Relaxed structures from a DFT study of EtCOOH adsorbed on bare Mo(110)

They can include metastable forms and reference structures, such as a clean host or a free molecule. Learned potentials proposed many of the starting structures, and made any amorphous part.

A slab (C3H6Mo64O2), relaxed in r2SCAN+rVV10 with the first 32 atoms held:
75
Lattice="10.8912 0 0 -3.6304 10.2683 0 0 0 28" pbc="T T F"
Mo 0.908 1.284 5
Mo 3.63 1.284 5
Mo 6.353 1.284 5
Mo 9.076 1.284 5
Mo 0 3.851 5
Mo 2.723 3.851 5
Mo 5.446 3.851 5
Mo 8.168 3.851 5
Mo -0.908 6.418 5
Mo 1.815 6.418 5
Mo 4.538 6.418 5
Mo 7.261 6.418 5
Mo -1.815 8.985 5
Mo 0.908 8.985 5
Mo 3.63 8.985 5
Mo 6.353 8.985 5
Mo 0 0 7.223
Mo 2.723 0 7.223
Mo 5.446 0 7.223
Mo 8.168 0 7.223
Mo -0.908 2.567 7.223
Mo 1.815 2.567 7.223
Mo 4.538 2.567 7.223
Mo 7.261 2.567 7.223
Mo -1.815 5.134 7.223
Mo 0.908 5.134 7.223
Mo 3.63 5.134 7.223
Mo 6.353 5.134 7.223
Mo -2.723 7.701 7.223
Mo 0 7.701 7.223
Mo 2.723 7.701 7.223
Mo 5.446 7.701 7.223
Mo 3.611 1.271 9.427
Mo 9.074 1.284 9.443
Mo 1.824 6.412 9.447
Mo 7.28 6.434 9.418
Mo 3.632 8.988 9.446
Mo 0.905 1.283 9.456
Mo 6.347 1.293 9.466
Mo -0.002 3.851 9.453
Mo 2.722 3.853 9.467
Mo 5.433 3.85 9.461
Mo 8.155 3.852 9.463
Mo -0.908 6.417 9.45
Mo 4.548 6.409 9.473
Mo -1.815 8.986 9.457
Mo 0.906 8.988 9.455
Mo 6.349 8.985 9.461
Mo 0.002 0.009 11.584
Mo 2.72 0.009 11.589
Mo 8.145 0.026 11.593
Mo 7.326 2.527 11.64
Mo 1.836 2.55 11.588
Mo 4.492 2.555 11.611
Mo 9.961 2.585 11.589
Mo 0.914 5.122 11.589
Mo 9.064 5.149 11.586
Mo -2.718 7.7 11.579
Mo -0.011 7.704 11.582
Mo 2.737 7.707 11.586
Mo 5.449 7.714 11.575
Mo 1.811 10.254 11.571
Mo 3.535 5.203 11.694
Mo 6.385 5.166 11.658
O 5.866 3.372 13.023
C 5.696 4.673 13.642
O 4.286 4.884 13.787
H 3.874 4.176 14.313
H 7.475 4.552 14.758
C 6.42 4.75 14.958
H 6.352 5.783 15.308
H 5.917 2.747 15.64
C 5.883 3.775 16.007
H 4.855 4.009 16.296
H 6.484 3.827 16.914

A slab (C3H6Mo64O2), relaxed in r2SCAN+rVV10 with the first 32 atoms held:
75
Lattice="10.8912 0 0 -3.6304 10.2683 0 0 0 28" pbc="T T F"
Mo 0.908 1.284 5
Mo 3.63 1.284 5
Mo 6.353 1.284 5
Mo 9.076 1.284 5
Mo 0 3.851 5
Mo 2.723 3.851 5
Mo 5.446 3.851 5
Mo 8.168 3.851 5
Mo -0.908 6.418 5
Mo 1.815 6.418 5
Mo 4.538 6.418 5
Mo 7.261 6.418 5
Mo -1.815 8.985 5
Mo 0.908 8.985 5
Mo 3.63 8.985 5
Mo 6.353 8.985 5
Mo 0 0 7.223
Mo 2.723 0 7.223
Mo 5.446 0 7.223
Mo 8.168 0 7.223
Mo -0.908 2.567 7.223
Mo 1.815 2.567 7.223
Mo 4.538 2.567 7.223
Mo 7.261 2.567 7.223
Mo -1.815 5.134 7.223
Mo 0.908 5.134 7.223
Mo 3.63 5.134 7.223
Mo 6.353 5.134 7.223
Mo -2.723 7.701 7.223
Mo 0 7.701 7.223
Mo 2.723 7.701 7.223
Mo 5.446 7.701 7.223
Mo 8.163 3.852 9.449
Mo -0.903 6.415 9.441
Mo 1.81 6.422 9.44
Mo 0.906 1.282 9.458
Mo 3.63 1.283 9.455
Mo 6.355 1.283 9.454
Mo 9.073 1.284 9.455
Mo 0 3.849 9.452
Mo 5.452 3.841 9.453
Mo 2.721 3.851 9.458
Mo 4.547 6.421 9.464
Mo 7.255 6.421 9.457
Mo -1.814 8.985 9.457
Mo 0.907 8.987 9.451
Mo 3.639 8.982 9.454
Mo 6.348 8.993 9.455
Mo 3.578 5.112 11.536
Mo -2.687 7.722 11.544
Mo -0.001 0.005 11.592
Mo 2.725 0.018 11.591
Mo 5.452 0.003 11.59
Mo 1.817 2.552 11.593
Mo 4.544 2.563 11.599
Mo 7.244 2.596 11.603
Mo 9.976 2.568 11.586
Mo -1.803 5.136 11.586
Mo 0.888 5.141 11.591
Mo 6.416 5.129 11.635
Mo 0.018 7.697 11.588
Mo 2.704 7.7 11.585
Mo 5.391 7.702 11.649
Mo 4.548 10.25 11.591
O 5.834 6.304 13.421
H 5.87 4.132 14.101
C 5.559 5.931 14.585
H 5.657 8.713 14.619
O 5.66 4.675 14.918
H 3.987 7.012 15.375
C 5.053 6.875 15.611
C 5.766 8.224 15.59
H 6.831 8.11 15.794
H 5.336 8.879 16.347
H 5.107 6.387 16.584

A slab (C3H6Mo64O2), relaxed in rev-vdW-DF2 with the first 32 atoms held:
75
Lattice="10.9054 0 0 -3.6351 10.2817 0 0 0 28.0364" pbc="T T F"
Mo 0.909 1.286 5.007
Mo 3.635 1.286 5.007
Mo 6.361 1.286 5.007
Mo 9.088 1.286 5.007
Mo 0 3.856 5.007
Mo 2.727 3.856 5.007
Mo 5.453 3.856 5.007
Mo 8.179 3.856 5.007
Mo -0.909 6.426 5.007
Mo 1.817 6.426 5.007
Mo 4.544 6.426 5.007
Mo 7.27 6.426 5.007
Mo -1.817 8.997 5.007
Mo 0.909 8.997 5.007
Mo 3.635 8.997 5.007
Mo 6.361 8.997 5.007
Mo 0 0 7.232
Mo 2.727 0 7.232
Mo 5.453 0 7.232
Mo 8.179 0 7.232
Mo -0.909 2.57 7.232
Mo 1.817 2.57 7.232
Mo 4.544 2.57 7.232
Mo 7.27 2.57 7.232
Mo -1.817 5.141 7.232
Mo 0.909 5.141 7.232
Mo 3.635 5.141 7.232
Mo 6.361 5.141 7.232
Mo -2.727 7.711 7.232
Mo 0 7.711 7.232
Mo 2.727 7.711 7.232
Mo 5.453 7.711 7.232
Mo 2.718 3.828 9.439
Mo 6.383 9.029 9.411
Mo 0.912 1.29 9.467
Mo 3.638 1.281 9.463
Mo 6.362 1.282 9.465
Mo 9.082 1.285 9.468
Mo -0.005 3.854 9.468
Mo 5.449 3.859 9.479
Mo 8.16 3.867 9.465
Mo -0.907 6.428 9.456
Mo 1.833 6.421 9.478
Mo 4.548 6.414 9.488
Mo 7.262 6.428 9.47
Mo -1.813 8.994 9.462
Mo 0.922 8.99 9.459
Mo 3.645 8.987 9.478
Mo 0.004 0.016 11.581
Mo 1.821 2.561 11.598
Mo 4.52 2.569 11.601
Mo 7.245 2.586 11.601
Mo 9.995 2.561 11.599
Mo 0.872 5.113 11.581
Mo 3.611 5.086 11.624
Mo 9.062 5.161 11.596
Mo -2.718 7.724 11.591
Mo 0.031 7.689 11.596
Mo 5.524 7.759 11.602
Mo -0.901 10.277 11.594
Mo 1.838 10.262 11.594
Mo 4.547 10.279 11.609
Mo 6.411 5.1 11.731
Mo 2.684 7.695 11.677
O 3.639 6.523 13.229
C 4.96 6.93 13.585
O 5.748 5.684 13.768
H 5.22 5.028 14.278
H 4.725 9.721 14.263
H 3.192 8.886 14.646
C 4.98 7.658 14.917
C 4.245 8.992 14.946
H 6.038 7.798 15.187
H 4.537 6.977 15.674
H 4.271 9.428 15.955

A slab (C3H6Mo64O2), relaxed in vdW-DF2 with the first 32 atoms held:
75
Lattice="11.1831 0 0 -3.7277 10.5435 0 0 0 28.7504" pbc="T T F"
Mo 0.932 1.318 5.134
Mo 3.727 1.318 5.134
Mo 6.523 1.318 5.134
Mo 9.319 1.318 5.134
Mo 0 3.954 5.134
Mo 2.796 3.954 5.134
Mo 5.592 3.954 5.134
Mo 8.387 3.954 5.134
Mo -0.932 6.59 5.134
Mo 1.864 6.59 5.134
Mo 4.66 6.59 5.134
Mo 7.456 6.59 5.134
Mo -1.864 9.226 5.134
Mo 0.932 9.226 5.134
Mo 3.727 9.226 5.134
Mo 6.523 9.226 5.134
Mo 0 0 7.417
Mo 2.796 0 7.417
Mo 5.592 0 7.417
Mo 8.387 0 7.417
Mo -0.932 2.636 7.417
Mo 1.864 2.636 7.417
Mo 4.66 2.636 7.417
Mo 7.456 2.636 7.417
Mo -1.864 5.272 7.417
Mo 0.932 5.272 7.417
Mo 3.727 5.272 7.417
Mo 6.523 5.272 7.417
Mo -2.796 7.907 7.417
Mo 0 7.907 7.417
Mo 2.796 7.907 7.417
Mo 5.592 7.907 7.417
Mo 6.548 9.26 9.647
Mo 0.935 1.324 9.709
Mo 3.729 1.312 9.708
Mo 6.523 1.315 9.708
Mo 9.314 1.318 9.709
Mo 2.788 3.927 9.681
Mo -0.004 3.952 9.711
Mo 5.586 3.958 9.725
Mo 8.367 3.967 9.705
Mo -0.93 6.593 9.699
Mo 1.88 6.584 9.723
Mo 4.668 6.581 9.749
Mo 7.442 6.594 9.721
Mo -1.859 9.223 9.706
Mo 0.947 9.22 9.7
Mo 3.743 9.21 9.727
Mo 0.006 0.019 11.881
Mo 1.864 2.62 11.894
Mo 4.624 2.636 11.896
Mo 10.248 2.62 11.894
Mo 7.426 2.657 11.899
Mo 0.891 5.234 11.875
Mo 3.689 5.19 11.93
Mo 9.292 5.294 11.893
Mo -2.802 7.928 11.884
Mo 0.038 7.881 11.892
Mo 5.68 7.984 11.942
Mo -0.925 10.535 11.889
Mo 1.891 10.52 11.89
Mo 4.674 10.538 11.895
Mo 6.595 5.206 12.033
Mo 2.726 7.902 11.977
O 3.731 6.688 13.544
C 5.049 7.12 13.949
O 5.889 5.848 14.099
H 5.413 5.202 14.663
H 4.63 9.852 14.843
H 3.169 8.907 15.176
C 5.026 7.759 15.338
C 4.21 9.057 15.468
H 6.064 7.941 15.626
H 4.618 7.011 16.039
H 4.226 9.404 16.503
